Relaxed surfaces of Ru5Hf2Ga2 (Cmcm)

Miller indices refer to the conventional cell with roughly a = 4.3 Å, b = 28.4 Å, c = 4.3 Å. A slab's termination, or an adsorbate's site, needn't be the most stable one. Unless it was free, the lattice is the bulk crystal's, which may come from another functional.

A (001) slab (12 Ga, 12 Hf and 30 Ru atoms, net moment 5.1 μB), relaxed in r2SCAN:
54
Lattice="4.3677 0 0 -2.1838 14.135 0 0 0 25.9347" pbc="T T F"
Ga 2.184 5.509 7.403
Ga 2.184 11.856 7.45
Hf 2.184 2.392 7.452
Ru 0 3.963 7.504
Ru 0 6.978 7.472
Hf 2.184 8.666 7.465
Ru 0 10.377 7.524
Ru 0 13.398 7.727
Ru 0 0.647 7.841
Ru 2.184 3.889 9.618
Hf 0 5.521 9.646
Ru 2.184 7.093 9.599
Ga 0 8.606 9.59
Ru 2.184 10.178 9.645
Ga 0 2.445 9.682
Hf 0 11.675 9.714
Ru 2.184 0.811 9.751
Ru 2.184 13.349 9.923
Ru 0 7.059 11.845
Ru 0 0.78 11.94
Hf 2.184 2.475 11.881
Ru 0 3.952 11.855
Ga 2.184 5.55 11.859
Hf 2.184 8.588 11.85
Ru 0 10.163 11.871
Ga 2.184 11.64 11.905
Ru 0 13.345 11.909
Ru 2.184 0.79 14.026
Ga 0 2.495 14.03
Ru 2.184 13.355 13.994
Ru 2.184 3.972 14.063
Hf 0 5.547 14.084
Ru 2.184 7.076 14.09
Ga 0 8.585 14.075
Ru 2.184 10.183 14.08
Hf 0 11.66 14.054
Ru 0 0.786 16.012
Hf 2.184 2.46 16.221
Ru 0 13.324 16.184
Ru 0 3.957 16.29
Ga 2.184 5.529 16.345
Ru 0 7.042 16.336
Hf 2.184 8.614 16.288
Ru 0 10.246 16.317
Ga 2.184 11.69 16.253
Ru 2.184 13.488 18.094
Ru 2.184 0.737 18.208
Ru 2.184 3.758 18.411
Ru 2.184 10.172 18.43
Ga 0 2.279 18.485
Hf 0 5.469 18.47
Ru 2.184 7.157 18.463
Ga 0 8.626 18.531
Hf 0 11.743 18.483

A (010) slab (4 Ga, 4 Hf and 10 Ru atoms, net moment 4.1 μB), relaxed in r2SCAN with the first 6 atoms held:
18
Lattice="4.3677 0 0 0 4.3739 0 0 0 27.5066" pbc="T T F"
Ru 0 1.093 12.194
Ru 2.184 3.28 12.187
Hf 2.184 1.093 13.797
Ga 0 3.28 13.807
Ru 2.184 3.28 15.349
Ru 0 1.093 15.351
Ru 2.184 1.093 7.684
Ru 0 3.28 7.658
Ru 0 1.093 8.985
Ru 2.184 3.28 8.985
Ga 2.184 1.093 10.722
Hf 0 3.28 10.721
Ga 2.184 1.093 16.865
Hf 0 3.28 16.879
Ru 0 1.093 18.57
Ru 2.184 3.28 18.57
Ga 0 3.28 19.916
Hf 2.184 1.093 19.99

A (191) slab (20 Ga, 20 Hf and 50 Ru atoms, net moment 2.9 μB), relaxed in r2SCAN:
90
Lattice="6.1812 0 0 1.5255 19.8298 0 0 0 23.9176" pbc="T T F"
Ga 3.849 4.174 7.321
Hf 0.76 8.43 7.337
Hf 0.76 4.2 7.402
Ru 2.382 2.008 7.504
Ru 5.326 2.008 7.509
Ga 3.837 8.584 7.467
Hf 2.289 19.57 7.513
Ga 5.379 19.633 7.468
Ru 2.432 6.396 7.554
Ru 5.253 6.394 7.562
Ga 5.382 15.032 7.6
Hf 2.297 15.21 7.629
Ru 3.971 17.341 7.611
Ru 6.789 17.346 7.61
Ru 5.443 10.633 7.911
Ru 3.827 12.762 7.87
Ru 6.936 12.777 7.865
Ru 2.254 10.663 7.952
Ga 0.767 2.01 9.593
Hf 3.846 2 9.645
Ru 2.29 4.245 9.598
Ru 5.405 4.232 9.588
Ga 0.749 6.371 9.584
Hf 3.859 6.443 9.725
Ru 2.11 8.624 9.713
Ga 2.289 17.445 9.713
Ru 3.807 19.639 9.66
Ru 6.952 19.643 9.663
Ru 5.558 8.625 9.765
Ru 3.812 15.239 9.783
Ru 6.951 15.236 9.779
Hf 5.383 17.448 9.793
Ga 2.298 13.065 9.919
Hf 5.367 13.11 9.927
Ru 3.887 10.709 9.957
Ru 6.898 10.805 9.996
Hf 0.739 4.23 11.729
Ga 3.863 4.23 11.735
Ru 2.302 2.083 11.839
Ru 5.407 2.077 11.831
Ru 2.246 6.501 11.909
Hf 2.295 19.692 11.893
Ga 5.378 19.683 11.886
Ru 5.426 6.504 11.951
Ru 0.814 8.672 12.008
Ru 3.815 8.669 11.967
Hf 2.291 15.311 12.025
Ga 5.389 15.32 12.031
Ru 3.82 17.5 11.959
Ru 6.947 17.503 11.959
Ru 3.834 13.096 12.087
Ru 6.939 13.09 12.079
Hf 2.321 10.943 12.189
Ga 5.378 10.944 12.182
Ru 2.343 4.368 13.921
Ga 0.762 2.108 13.998
Hf 3.874 2.064 13.99
Ru 5.354 4.464 13.961
Hf 5.384 17.555 14.125
Ru 3.816 19.767 14.138
Ru 6.954 19.764 14.134
Ru 0.95 6.549 14.204
Ru 3.683 6.548 14.152
Hf 5.382 8.73 14.193
Ga 2.296 17.558 14.205
Ga 2.311 8.802 14.334
Ru 3.836 10.941 14.329
Ru 6.951 10.928 14.319
Ga 2.293 13.164 14.325
Hf 5.395 13.173 14.272
Ru 3.814 15.36 14.255
Ru 6.96 15.364 14.257
Ru 5.414 2.412 16.048
Ru 0.806 4.511 15.966
Ru 3.798 4.54 16.007
Ru 2.305 2.396 16.052
Ga 3.859 0.141 16.317
Ru 3.978 17.657 16.308
Ru 6.795 17.662 16.307
Hf 2.289 19.793 16.289
Ru 3.988 8.78 16.356
Ru 6.809 8.777 16.363
Ru 3.915 13.165 16.409
Ru 6.859 13.165 16.413
Hf 2.297 15.433 16.405
Ga 5.387 15.37 16.45
Ga 5.404 6.589 16.451
Hf 2.3 10.973 16.515
Hf 2.3 6.743 16.58
Ga 5.392 10.999 16.597

A (110) slab (12 Ga, 12 Hf and 30 Ru atoms, net moment 5 μB), relaxed in r2SCAN with the first 20 atoms held:
54
Lattice="4.3739 0 0 0 14.3027 0 0 0 27.7213" pbc="T T F"
Ga 3.28 2.383 11.588
Ru 1.093 3.859 11.816
Hf 3.28 5.45 12.062
Ru 1.093 6.983 12.299
Ga 3.28 8.509 12.535
Ru 1.093 10.103 12.781
Hf 3.28 11.567 13.007
Ru 1.093 13.196 13.259
Ru 3.28 0.44 13.498
Hf 1.093 2.069 13.75
Ru 3.28 3.532 13.976
Ga 1.093 5.126 14.222
Ru 3.28 6.653 14.458
Hf 1.093 8.186 14.695
Ru 3.28 9.777 14.941
Ga 1.093 11.253 15.169
Ru 3.28 12.904 15.424
Ru 1.093 0.065 15.65
Ga 3.28 1.716 15.905
Ru 1.093 3.192 16.133
Ru 1.093 4.726 7.555
Hf 3.28 6.168 7.823
Ru 1.093 7.772 8.026
Ga 3.28 9.254 8.168
Ru 1.093 10.708 8.476
Hf 3.28 12.279 8.605
Hf 1.093 2.742 9.312
Ru 1.093 13.838 9.251
Ru 3.28 1.02 9.453
Ru 3.28 4.212 9.627
Ga 1.093 5.809 9.905
Ru 3.28 7.335 10.11
Hf 1.093 8.877 10.389
Ru 3.28 10.488 10.577
Ga 1.093 11.876 10.853
Ru 3.28 13.489 11.173
Ru 1.093 0.78 11.429
Hf 3.28 4.79 16.376
Ru 1.093 6.341 16.671
Ga 3.28 7.831 16.927
Ru 1.093 9.392 17.127
Hf 3.28 10.873 17.322
Ru 1.093 12.537 17.397
Ru 3.28 14.11 17.638
Hf 1.093 1.491 18.225
Ru 3.28 2.971 18.368
Ga 1.093 4.449 18.631
Ru 3.28 5.877 18.753
Hf 1.093 7.535 19.034
Ru 3.28 9.239 19.257
Ru 3.28 12.306 19.546
Ga 1.093 10.655 19.571
Ru 1.093 13.516 19.654
Ga 3.28 0.784 20.025
